Relaxed structures: bilayer WS2

The layers stand free in vacuum.

One layer alone (2 S and 1 W atoms), relaxed in r2SCAN+rVV10:
3
Lattice="3.1698 0 0 -1.5849 2.7451 0 0 0 25.92" pbc="T T F"
S 0 1.83 14.528
W 1.585 0.915 16.091
S 0 1.83 17.653
